Relaxed structures: Mg3N2

Films of Mg3N2 with (10-10) faces were cut to different thicknesses. Each has the bulk's composition, and bare surfaces. The in-plane lattice was held at the bulk's, and all atoms relaxed.

Mg3N2 (P63/mmc), relaxed in HSE06:
{"group": "P6_3/mmc", "cell": {"a": 3.454, "c": 12.065}, "sites": [["Mg", "2b", 0, 0, 0.25], ["Mg", "4f", "1/3", "2/3", 0.0794], ["N", "2a", 0, 0, 0], ["N", "2c", "1/3", "2/3", 0.25]]}

The (10-10) surface of Mg3N2 (P63/mmc), 6.0 Å film, relaxed in HSE06:
20
Lattice="3.4539 0 0 0 12.064 0 0 0 17.9958" pbc="T T F"
Mg 0 1.043 6.677
N 0 3.016 6.72
Mg 0 4.989 6.677
Mg 1.727 9.048 7.374
N 1.727 0.095 7.565
N 1.727 5.937 7.565
Mg 1.727 3.016 7.668
N 0 9.048 8.206
Mg 0 6.95 8.416
Mg 0 11.146 8.416
Mg 1.727 0.918 9.58
Mg 1.727 5.114 9.58
N 1.727 3.016 9.79
Mg 0 9.048 10.328
N 0 6.127 10.431
N 0 11.969 10.431
Mg 0 3.016 10.622
Mg 1.727 7.075 11.319
N 1.727 9.048 11.275
Mg 1.727 11.021 11.319

The (10-10) surface of Mg3N2 (P63/mmc), 6.0 Å film, relaxed in PBEsol:
20
Lattice="3.4612 0 0 0 12.1215 0 0 0 17.9958" pbc="T T F"
Mg 0 1.047 6.668
N 0 3.03 6.71
Mg 0 5.014 6.668
Mg 1.731 9.091 7.352
N 1.731 0.1 7.564
N 1.731 5.961 7.564
Mg 1.731 3.03 7.67
N 0 9.091 8.205
Mg 0 6.987 8.416
Mg 0 11.195 8.416
Mg 1.731 0.927 9.58
Mg 1.731 5.134 9.58
N 1.731 3.03 9.791
Mg 0 9.091 10.326
N 0 6.161 10.432
N 0 12.022 10.432
Mg 0 3.03 10.644
Mg 1.731 7.108 11.328
N 1.731 9.091 11.286
Mg 1.731 11.075 11.328

The (10-10) surface of Mg3N2 (P63/mmc), 6.0 Å film, relaxed in r2SCAN:
20
Lattice="3.4577 0 0 0 12.0818 0 0 0 17.9958" pbc="T T F"
Mg 0 1.044 6.665
N 0 3.02 6.721
Mg 0 4.997 6.665
Mg 1.729 9.061 7.362
N 1.729 0.101 7.568
N 1.729 5.94 7.568
Mg 1.729 3.02 7.668
N 0 9.061 8.209
Mg 0 6.96 8.412
Mg 0 11.163 8.412
Mg 1.729 0.919 9.584
Mg 1.729 5.122 9.584
N 1.729 3.02 9.787
Mg 0 9.061 10.328
N 0 6.142 10.428
N 0 11.981 10.428
Mg 0 3.02 10.634
Mg 1.729 7.085 11.331
N 1.729 9.061 11.275
Mg 1.729 11.038 11.331

The (10-10) surface of Mg3N2 (P63/mmc), 9.0 Å film, relaxed in HSE06:
30
Lattice="3.4539 0 0 0 12.064 0 0 0 20.9933" pbc="T T F"
N 0 3.016 6.622
Mg 0 1.032 6.657
Mg 0 5 6.657
Mg 1.727 9.048 7.461
N 1.727 0.053 7.579
Mg 1.727 3.016 7.592
N 1.727 5.979 7.579
N 0 9.048 8.314
Mg 0 6.932 8.464
Mg 0 11.164 8.464
Mg 1.727 0.97 9.547
Mg 1.727 5.062 9.547
N 1.727 3.016 9.648
Mg 0 9.048 10.385
N 0 0 10.497
N 0 6.032 10.497
Mg 0 3.016 10.608
N 1.727 9.048 11.346
Mg 1.727 7.002 11.447
Mg 1.727 11.094 11.447
Mg 0 0.9 12.529
Mg 0 5.132 12.529
N 0 3.016 12.68
N 1.727 6.085 13.414
Mg 1.727 9.048 13.401
N 1.727 12.01 13.414
Mg 1.727 3.016 13.532
Mg 0 7.064 14.336
Mg 0 11.032 14.336
N 0 9.048 14.371

The (10-10) surface of Mg3N2 (P63/mmc), 9.0 Å film, relaxed in PBEsol:
30
Lattice="3.4612 0 0 0 12.1215 0 0 0 20.9933" pbc="T T F"
Mg 0 1.035 6.646
N 0 3.03 6.609
Mg 0 5.026 6.646
Mg 1.731 9.091 7.436
N 1.731 0.058 7.575
Mg 1.731 3.03 7.588
N 1.731 6.003 7.575
N 0 9.091 8.308
Mg 0 6.969 8.462
Mg 0 11.213 8.462
Mg 1.731 0.976 9.545
Mg 1.731 5.084 9.545
N 1.731 3.03 9.646
Mg 0 9.091 10.381
N 0 0 10.497
N 0 6.061 10.497
Mg 0 3.03 10.612
N 1.731 9.091 11.348
Mg 1.731 7.037 11.448
Mg 1.731 11.145 11.448
Mg 0 0.908 12.532
Mg 0 5.152 12.532
N 0 3.03 12.685
N 1.731 6.119 13.418
Mg 1.731 9.091 13.405
N 1.731 12.063 13.418
Mg 1.731 3.03 13.558
Mg 0 7.096 14.348
Mg 0 11.086 14.348
N 0 9.091 14.384

The (10-10) surface of Mg3N2 (P63/mmc), 9.0 Å film, relaxed in r2SCAN:
30
Lattice="3.4577 0 0 0 12.0818 0 0 0 20.9933" pbc="T T F"
Mg 0 1.032 6.642
N 0 3.02 6.621
Mg 0 5.009 6.642
Mg 1.729 9.061 7.447
N 1.729 0.06 7.58
Mg 1.729 3.02 7.589
N 1.729 5.981 7.58
N 0 9.061 8.314
Mg 0 6.942 8.459
Mg 0 11.181 8.459
Mg 1.729 0.971 9.547
Mg 1.729 5.07 9.547
N 1.729 3.02 9.645
Mg 0 9.061 10.384
N 0 0 10.497
N 0 6.041 10.497
Mg 0 3.02 10.609
N 1.729 9.061 11.348
Mg 1.729 7.012 11.447
Mg 1.729 11.111 11.447
Mg 0 0.901 12.535
Mg 0 5.14 12.535
N 0 3.02 12.68
N 1.729 6.1 13.414
Mg 1.729 9.061 13.404
N 1.729 12.022 13.414
Mg 1.729 3.02 13.546
Mg 0 7.073 14.351
N 0 9.061 14.372
Mg 0 11.05 14.351

The (10-10) surface of Mg3N2 (P63/mmc), 12.0 Å film, relaxed in HSE06:
40
Lattice="3.4539 0 0 0 12.064 0 0 0 23.9908" pbc="T T F"
N 0 3.016 6.59
Mg 0 1.027 6.656
Mg 0 5.005 6.656
Mg 1.727 9.048 7.489
N 1.727 0.04 7.587
Mg 1.727 3.016 7.56
N 1.727 5.992 7.587
N 0 9.048 8.35
Mg 0 6.936 8.479
Mg 0 11.16 8.479
Mg 1.727 0.971 9.544
Mg 1.727 5.061 9.544
N 1.727 3.016 9.596
Mg 0 9.048 10.421
N 0 6.052 10.517
N 0 12.043 10.517
Mg 0 3.016 10.57
N 1.727 9.048 11.402
Mg 1.727 6.984 11.482
Mg 1.727 11.112 11.482
Mg 0 0.952 12.509
Mg 0 5.08 12.509
N 0 3.016 12.589
Mg 1.727 9.048 13.421
N 1.727 0.021 13.474
N 1.727 6.011 13.474
Mg 1.727 3.016 13.57
Mg 0 7.003 14.447
N 0 9.048 14.395
Mg 0 11.093 14.447
Mg 1.727 0.904 15.512
Mg 1.727 5.128 15.512
N 1.727 3.016 15.641
N 0 6.072 16.404
Mg 0 9.048 16.431
N 0 12.024 16.404
Mg 0 3.016 16.502
Mg 1.727 7.059 17.335
Mg 1.727 11.037 17.335
N 1.727 9.048 17.401

The (10-10) surface of Mg3N2 (P63/mmc), 12.0 Å film, relaxed in PBEsol:
40
Lattice="3.4612 0 0 0 12.1215 0 0 0 23.9908" pbc="T T F"
Mg 0 1.03 6.641
N 0 3.03 6.574
Mg 0 5.031 6.641
Mg 1.731 9.091 7.462
N 1.731 0.044 7.58
Mg 1.731 3.03 7.552
N 1.731 6.017 7.58
N 0 9.091 8.341
Mg 0 6.974 8.473
Mg 0 11.209 8.473
Mg 1.731 0.978 9.539
Mg 1.731 5.083 9.539
N 1.731 3.03 9.591
Mg 0 9.091 10.413
N 0 6.081 10.515
N 0 12.101 10.515
Mg 0 3.03 10.568
N 1.731 9.091 11.4
Mg 1.731 7.02 11.481
Mg 1.731 11.163 11.481
Mg 0 0.959 12.51
Mg 0 5.102 12.51
N 0 3.03 12.591
Mg 1.731 9.091 13.423
N 1.731 0.02 13.476
N 1.731 6.04 13.476
Mg 1.731 3.03 13.578
N 0 9.091 14.4
Mg 0 7.038 14.451
Mg 0 11.144 14.451
Mg 1.731 0.913 15.518
Mg 1.731 5.148 15.518
N 1.731 3.03 15.649
N 0 6.105 16.411
Mg 0 9.091 16.439
N 0 12.078 16.411
Mg 0 3.03 16.529
Mg 1.731 7.091 17.349
Mg 1.731 11.092 17.349
N 1.731 9.091 17.417

The (10-10) surface of Mg3N2 (P63/mmc), 12.0 Å film, relaxed in r2SCAN:
40
Lattice="3.4577 0 0 0 12.0818 0 0 0 23.9908" pbc="T T F"
Mg 0 1.027 6.639
N 0 3.02 6.588
Mg 0 5.014 6.639
Mg 1.729 9.061 7.474
N 1.729 0.046 7.585
Mg 1.729 3.02 7.555
N 1.729 5.995 7.585
N 0 9.061 8.348
Mg 0 6.947 8.472
Mg 0 11.176 8.472
Mg 1.729 0.973 9.541
Mg 1.729 5.068 9.541
N 1.729 3.02 9.593
Mg 0 9.061 10.418
N 0 6.061 10.515
N 0 12.062 10.515
Mg 0 3.02 10.568
N 1.729 9.061 11.402
Mg 1.729 6.994 11.481
Mg 1.729 11.128 11.481
Mg 0 0.953 12.51
Mg 0 5.087 12.51
N 0 3.02 12.588
Mg 1.729 9.061 13.422
N 1.729 0.02 13.476
N 1.729 6.021 13.476
Mg 1.729 3.02 13.573
Mg 0 7.013 14.449
N 0 9.061 14.398
Mg 0 11.109 14.449
Mg 1.729 0.906 15.519
Mg 1.729 5.135 15.519
N 1.729 3.02 15.643
N 0 6.087 16.406
Mg 0 9.061 16.436
N 0 12.036 16.406
Mg 0 3.02 16.517
Mg 1.729 7.067 17.352
N 1.729 9.061 17.403
Mg 1.729 11.055 17.352
